Relaxed surfaces of WTa9Ga6C2 (P312)

Miller indices refer to the conventional cell with roughly a = 7.7 Å, c = 5.3 Å. A slab's termination, or an adsorbate's site, needn't be the most stable one. Unless it was free, the lattice is the bulk crystal's, which may come from another functional.

A (10-10) slab (4 C, 12 Ga, 18 Ta and 2 W atoms), relaxed in r2SCAN with the first 12 atoms held:
36
Lattice="5.3083 0 0 0 7.6521 0 0 0 26.9255" pbc="T T F"
Ta 3.974 2.936 11.713
Ta 1.334 4.716 11.713
W 0 0 12.365
Ta 2.654 0 12.365
Ga 1.305 2.256 12.849
Ga 4.004 5.396 12.849
Ga 4.004 1.547 14.077
Ga 1.305 6.106 14.077
Ta 0 3.826 14.574
Ta 2.654 3.826 14.574
Ta 1.334 0.903 15.234
Ta 3.974 6.749 15.234
Ga 1.337 2.298 7.364
Ga 3.971 5.354 7.364
Ta 0 0 7.946
Ta 2.654 0 7.991
Ta 3.987 2.897 8.646
Ta 1.322 4.755 8.646
C 0 3.826 10.149
C 2.654 3.826 10.144
Ga 4.025 0.704 10.171
Ta 1.346 2.036 10.15
Ta 3.962 5.616 10.15
Ga 1.283 6.948 10.171
C 0 0 16.8
C 2.654 0 16.808
Ta 3.971 1.78 16.771
Ga 1.317 3.121 16.79
Ga 3.991 4.531 16.79
Ta 1.337 5.872 16.771
Ta 1.33 0.925 18.317
Ta 3.979 6.727 18.317
W 0 3.826 18.917
Ta 2.654 3.826 18.985
Ga 4.062 1.571 19.561
Ga 1.246 6.081 19.561

A (11-20) slab (6 C, 18 Ga, 27 Ta and 3 W atoms), relaxed in r2SCAN:
54
Lattice="5.3083 0 0 0 13.2539 0 0 0 26.1385" pbc="T T F"
Ga 3.959 2.585 7.543
Ga 4.048 10.619 7.587
Ta 3.99 13.233 7.726
Ta 1.326 1.583 8.43
Ta 1.321 11.637 8.438
Ga 4.071 6.668 8.499
Ta 2.677 4.341 9.202
Ta 5.298 4.308 9.176
Ta 2.649 8.939 9.201
W 5.288 8.954 9.263
C 0.022 13.248 9.296
C 2.632 13.244 9.283
Ga 1.288 6.649 9.632
Ta 3.969 1.566 10.21
Ta 3.984 11.689 10.227
Ga 1.306 2.698 10.822
Ga 1.324 10.556 10.826
Ta 1.334 -0.001 11.045
Ta 3.977 6.624 11.337
Ga 4.021 3.963 11.517
Ga 3.976 9.282 11.517
Ta 1.342 5.085 12.127
Ta 1.322 8.166 12.13
Ga 4 0.021 12.384
W 0 2.222 13.069
Ta 2.654 2.24 13.069
C 0 6.62 13.069
C 2.654 6.627 13.069
Ta 0 11.039 13.069
Ta 2.654 11.044 13.069
Ga 1.308 0.021 13.755
Ta 3.966 5.085 14.012
Ta 3.986 8.166 14.008
Ga 1.287 3.963 14.621
Ga 1.332 9.282 14.621
Ta 1.331 6.624 14.801
Ta 3.974 -0.001 15.093
Ga 4.002 2.698 15.317
Ga 3.984 10.556 15.312
Ta 1.339 1.566 15.928
Ta 1.324 11.689 15.912
Ga 4.02 6.649 16.506
C 5.286 13.248 16.843
Ta 2.631 4.341 16.936
Ta 2.659 8.939 16.938
W 0.021 8.954 16.876
C 2.676 13.244 16.855
Ta 0.011 4.308 16.963
Ga 1.238 6.668 17.639
Ta 3.983 1.583 17.709
Ta 3.987 11.637 17.7
Ta 1.319 13.233 18.412
Ga 1.349 2.585 18.596
Ga 1.26 10.619 18.551

A (10-11) slab (6 C, 18 Ga, 27 Ta and 3 W atoms), relaxed in r2SCAN with the first 18 atoms held:
54
Lattice="7.6521 0 0 3.8261 8.4908 0 0 0 26.7234" pbc="T T F"
Ta 8.542 4.588 11.593
Ta 2.923 0.19 11.734
C 7.652 6.637 11.661
Ga 6.082 3.72 12.326
Ta 7.652 1.53 12.351
Ga 4.535 7.442 12.688
Ta 9.445 7.477 12.697
W 3.826 4.913 13.042
Ga 2.279 2.762 13.094
Ta 6.762 6.256 13.675
C 7.652 8.297 13.732
Ta 4.729 1.84 13.794
Ta 7.652 3.189 14.423
Ga 9.222 5.352 14.362
Ta 2.033 0.637 14.758
Ga 6.943 0.639 14.794
Ga 5.373 4.393 15.13
Ta 3.826 6.573 15.113
C 7.943 3.395 7.502
Ta 0.858 1.451 7.826
Ta 6.802 5.137 7.853
Ga 5.986 0.444 8.124
Ta 3.713 6.559 8.195
Ga 4.472 3.921 8.257
Ga 6.207 7.71 8.321
Ta 9.496 4.176 8.765
W 3.604 1.428 9
Ta 6.72 2.895 9.495
C 7.642 4.93 9.679
Ta 8.571 7.04 9.663
Ta 3.993 8.337 10.162
Ga 1.533 2.124 10.362
Ta 5.87 5.847 10.641
Ga 3.132 5.834 10.678
Ga 5.415 1.007 10.936
Ta 3.861 3.231 10.931
Ta 8.574 7.878 15.71
C 3.839 1.508 15.805
Ta 2.905 3.53 15.824
Ta 7.662 4.897 16.539
Ga 6.113 7.077 16.511
Ga 8.344 2.275 16.745
Ta 5.591 2.307 16.898
W 3.854 8.312 17.186
Ga 9.981 6.175 17.475
Ta 2.944 1.1 17.722
Ta 4.783 5.051 17.737
C 3.869 3.116 18.026
Ga 5.417 0.109 18.564
Ta 1.972 3.774 18.554
Ta 7.573 6.476 18.679
Ga 6.896 3.835 19.023
Ta 7.967 1.412 19.182
Ga 5.266 7.488 19.208

A (11-22) slab (10 C, 30 Ga, 45 Ta and 5 W atoms), relaxed in r2SCAN:
90
Lattice="9.3131 0 0 0 13.2539 0 0 0 24.9585" pbc="T T F"
Ga 7.939 13.161 7.498
Ga 6.961 9.26 7.557
Ga 7.127 3.967 7.796
C 4.662 0.001 7.923
Ta 3.226 1.554 7.948
Ga 1.726 9.349 7.882
Ta 3.247 11.694 7.936
Ta 9.058 2.216 8.087
Ga 1.892 3.942 8.1
Ta 4.52 4.384 8.117
C 9.162 6.64 8.102
Ta 4.344 8.907 8.119
Ta 7.148 6.616 8.258
W 8.897 10.831 8.271
Ta 1.974 6.64 8.385
Ga 1.08 13.168 8.367
Ta 6.054 1.545 8.77
Ta 6.044 11.695 8.804
Ga 4.643 6.652 9.464
Ta 9.223 5.046 9.672
Ta 9.197 8.265 9.653
Ta 1.392 2.16 10.192
Ga 4.081 2.735 10.19
Ta 6.089 8.849 10.194
Ga 4.074 10.554 10.222
Ta 1.423 11.037 10.172
Ta 3.816 0.021 10.268
C 6.035 0.015 10.303
W 6.009 4.48 10.273
C 1.359 6.652 10.343
Ta 8.321 0.029 10.382
Ga 8.048 2.726 10.481
Ga 8.102 10.596 10.636
Ta 2.926 5.085 10.927
Ta 2.911 8.186 10.932
Ga 7.432 6.622 10.977
Ga 1.569 13.23 11.75
Ta 6.076 1.554 11.929
Ta 6.079 11.744 11.917
Ga 0.859 3.919 12.238
Ga 0.866 9.352 12.285
Ta 0.657 6.634 12.425
C 7.564 0.03 12.479
Ta 2.908 2.206 12.479
Ta 7.564 4.408 12.479
C 2.908 6.625 12.479
Ta 5.158 6.634 12.534
Ta 7.564 8.817 12.479
W 2.908 11.037 12.479
Ga 4.956 3.919 12.72
Ga 4.95 9.352 12.674
Ta 9.052 1.554 13.03
Ta 9.049 11.744 13.041
Ga 4.246 13.23 13.208
Ta 2.889 5.085 14.031
Ga 7.696 6.622 13.982
Ta 2.905 8.186 14.027
Ga 7.026 10.596 14.323
Ga 7.08 2.726 14.478
Ta 6.807 0.029 14.576
C 4.457 6.652 14.616
Ta 2 0.021 14.691
C 9.094 0.015 14.656
W 9.119 4.48 14.685
Ga 1.741 10.554 14.736
Ta 4.424 2.16 14.767
Ga 1.734 2.735 14.769
Ta 9.039 8.849 14.764
Ta 4.392 11.037 14.787
Ta 5.906 5.046 15.287
Ta 5.931 8.265 15.306
Ga 1.173 6.652 15.495
Ta 9.075 1.545 16.189
Ta 9.084 11.695 16.154
Ta 3.842 6.64 16.574
Ga 4.735 13.168 16.591
Ta 7.98 6.616 16.701
W 6.231 10.831 16.687
Ta 1.296 4.384 16.842
Ta 1.472 8.907 16.84
Ta 6.07 2.216 16.871
Ga 3.924 3.942 16.858
C 5.966 6.64 16.856
C 1.153 0.001 17.035
Ta 2.589 1.554 17.011
Ta 2.568 11.694 17.022
Ga 4.089 9.349 17.077
Ga 8.002 3.967 17.162
Ga 8.167 9.26 17.401
Ga 7.189 13.161 17.46

A (2-1-12) slab (10 C, 30 Ga, 45 Ta and 5 W atoms), relaxed in r2SCAN:
90
Lattice="9.3131 0 0 0 13.2539 0 0 0 25.0326" pbc="T T F"
Ga 5 9.346 7.405
Ga 6.393 13.166 7.532
Ga 5.654 4.043 7.797
Ga 0.163 9.343 7.793
C 3.11 0.006 7.991
Ta 1.639 1.529 8.042
Ta 1.729 11.663 7.969
Ta 3.004 4.329 8.079
Ta 7.543 2.203 8.171
Ga 0.377 3.944 8.162
C 7.68 6.661 8.19
Ta 7.208 10.653 8.158
Ta 5.684 6.775 8.282
Ta 0.486 6.655 8.439
W 2.638 8.947 8.351
Ga 8.838 13.118 8.439
Ta 4.525 1.567 8.792
Ta 4.516 11.733 8.864
Ga 3.117 6.634 9.418
Ta 7.705 5.039 9.709
Ta 7.743 8.242 9.783
Ta 9.232 10.974 10.138
W 9.192 2.161 10.216
Ga 2.537 2.741 10.206
Ta 4.581 8.834 10.219
Ta 2.316 0.028 10.341
Ta 4.511 4.482 10.293
Ga 2.587 10.595 10.292
C 4.52 0.045 10.356
Ta 6.789 0.02 10.427
C 9.182 6.633 10.399
Ga 6.572 2.714 10.558
Ga 6.59 10.582 10.656
Ta 1.413 5.079 10.971
Ta 1.414 8.199 10.965
Ga 5.934 6.65 11.054
Ga 0.004 13.234 11.7
Ta 4.558 1.557 11.951
Ta 4.554 11.737 11.968
Ga 8.657 3.902 12.242
Ga 8.642 9.337 12.307
C 6.051 0.022 12.516
Ta 1.395 2.174 12.516
Ta 6.051 4.414 12.516
C 1.395 6.617 12.516
Ta 8.472 6.616 12.472
W 6.051 8.849 12.516
Ta 1.395 11.068 12.516
Ta 3.631 6.616 12.56
Ga 3.461 9.337 12.725
Ga 3.445 3.902 12.79
Ta 7.544 1.557 13.082
Ta 7.549 11.737 13.065
Ga 2.786 13.234 13.332
Ga 6.168 6.65 13.978
Ta 1.376 5.079 14.061
Ta 1.375 8.199 14.068
Ga 5.513 10.582 14.377
Ga 5.531 2.714 14.474
Ta 5.314 0.02 14.605
C 2.921 6.633 14.634
Ta 0.474 0.028 14.691
C 7.583 0.045 14.677
Ta 7.592 4.482 14.74
Ga 0.202 10.595 14.741
W 2.911 2.161 14.816
Ga 0.253 2.741 14.827
Ta 7.521 8.834 14.814
Ta 2.871 10.974 14.895
Ta 4.359 8.242 15.25
Ta 4.398 5.039 15.324
Ga 8.986 6.634 15.615
Ta 7.578 1.567 16.241
Ta 7.587 11.733 16.169
Ta 2.304 6.655 16.594
Ga 3.265 13.118 16.593
W 0.152 8.947 16.682
C 4.423 6.661 16.842
Ta 6.419 6.775 16.751
Ta 4.56 2.203 16.862
Ga 2.413 3.944 16.871
Ta 4.895 10.653 16.874
C 8.993 0.006 17.042
Ta 1.151 1.529 16.991
Ta 9.099 4.329 16.953
Ta 1.06 11.663 17.064
Ga 6.448 4.043 17.236
Ga 2.627 9.343 17.24
Ga 5.709 13.166 17.5
Ga 7.102 9.346 17.628

A (21-30) slab (10 C, 30 Ga, 45 Ta and 5 W atoms), relaxed in r2SCAN with the first 38 atoms held:
90
Lattice="5.3083 0 0 0 20.2456 0 0 0 28.9999" pbc="T T F"
C 0 1.446 12.006
C 2.654 1.446 12.006
Ga 4.004 11.024 12.459
Ta 3.974 3.143 12.585
Ga 4.004 15.064 12.559
Ta 3.974 8.33 12.751
W 0 17.353 12.84
Ta 2.654 17.353 12.84
Ga 1.305 4.387 13.039
Ta 3.974 0.096 13.185
Ta 1.334 10.037 13.342
Ga 4.004 5.727 13.503
Ta 0 13.015 13.675
Ta 2.654 13.015 13.675
Ta 1.334 1.778 13.768
Ta 1.334 6.985 13.916
Ga 1.305 15.332 13.952
Ga 1.305 19.327 14.036
C 0 8.677 14.51
C 2.654 8.677 14.51
Ga 4.004 18.254 14.964
Ga 4.004 2.049 15.064
Ta 3.974 10.374 15.09
W 0 4.338 15.345
Ta 2.654 4.338 15.345
Ta 3.974 15.561 15.256
Ga 1.305 11.617 15.543
Ta 3.974 7.326 15.69
Ta 1.334 17.268 15.847
Ga 4.004 12.958 16.008
Ta 0 0 16.18
Ta 2.654 0 16.18
Ta 1.334 9.008 16.273
Ta 1.334 14.215 16.421
Ga 1.305 2.317 16.457
Ga 1.305 6.312 16.54
C 0 15.907 17.015
C 2.654 15.907 17.015
Ga 3.97 16.789 7.366
Ta 3.996 14.218 8.002
Ga 4.043 11.604 8.359
Ta 1.328 15.889 8.417
Ta 0.001 18.808 8.677
Ta 2.653 18.794 8.716
Ga 1.333 0.921 8.881
Ta 1.329 12.753 9.005
C 2.633 14.489 9.542
C 0.023 14.495 9.555
Ga 3.962 3.715 9.843
Ga 4.084 7.857 9.976
Ta 3.96 16.203 10.148
Ta 3.984 1.049 10.282
Ta 2.656 10.223 10.262
W 5.288 10.248 10.302
Ga 1.284 17.426 10.552
Ta 3.982 13.131 10.739
Ta 1.323 2.82 10.879
Ga 4.023 18.76 11.012
Ta 2.676 5.709 11.142
Ta 5.29 5.674 11.131
Ga 1.289 8.063 11.153
Ta 1.336 14.809 11.281
Ta 1.343 20.006 11.421
Ga 1.323 12.109 11.558
Ga 3.999 5.238 17.461
Ta 3.975 17.583 17.58
Ta 3.969 2.527 17.744
W 0.031 11.687 17.849
Ga 4.024 9.339 17.851
Ta 2.658 11.673 17.886
Ga 1.319 18.825 18.021
Ta 3.973 14.527 18.161
Ta 1.336 4.219 18.292
Ga 3.987 20.152 18.478
Ta 0.016 7.124 18.776
Ta 2.628 7.157 18.753
Ta 1.326 16.292 18.754
Ta 1.325 1.146 18.859
Ga 1.232 9.577 19.033
Ga 1.272 13.61 19.147
C 2.668 2.842 19.482
C 5.278 2.839 19.468
Ta 3.97 4.564 20.022
Ga 4.053 16.463 20.138
Ta 2.649 18.786 20.332
W 5.301 18.789 20.256
Ta 3.966 1.428 20.606
Ga 1.339 5.701 20.705
Ta 1.304 3.085 21.025
Ga 1.224 0.494 21.629
